Relaxed surfaces of NaBeP (P63/mmc)

Miller indices refer to the conventional cell with roughly a = 3.7 Å, c = 8.7 Å. A slab's termination, or an adsorbate's site, needn't be the most stable one. Unless it was free, the lattice is the bulk crystal's, which may come from another functional.

A (0001) slab (8 Be, 8 Na and 8 P atoms), relaxed in r2SCAN+rVV10:
24
Lattice="3.675 0 0 0 6.3652 0 0 0 32.155" pbc="T T F"
Na 0 0.1 7.762
Be 0 4.199 9.478
P 1.837 5.291 9.484
Be 1.837 1.084 9.643
P 0 2.115 9.676
Na 1.837 3.193 11.739
Na 0 6.345 11.743
P 1.837 1.058 13.912
Be 0 2.117 13.901
P 0 4.242 13.904
Be 1.837 5.303 13.914
Na 0 0.004 16.079
Na 1.837 3.179 16.076
P 0 2.125 18.243
Be 0 4.245 18.241
Be 1.837 1.066 18.254
P 1.837 5.306 18.25
Na 1.837 3.203 20.412
Na 0 6.355 20.416
P 1.837 1.068 22.479
Be 0 2.099 22.512
P 0 4.257 22.671
Be 1.837 5.349 22.677
Na 1.837 3.083 24.393

A (0001) slab (4 Be, 4 Na and 4 P atoms), relaxed in r2SCAN+rVV10 with the first 6 atoms held:
12
Lattice="3.675 0 0 -1.8375 3.1826 0 0 0 29.9881" pbc="T T F"
Na 0 0 11.744
P 1.837 1.061 13.911
Be 0 2.122 13.911
Na 0 0 16.077
Be 1.837 1.061 18.244
P 0 2.122 18.244
Na 0 0 7.342
Be 1.837 1.061 9.513
P 0 2.122 9.478
Na 0 0 20.496
P 1.837 1.061 22.571
Be 0 2.122 22.728
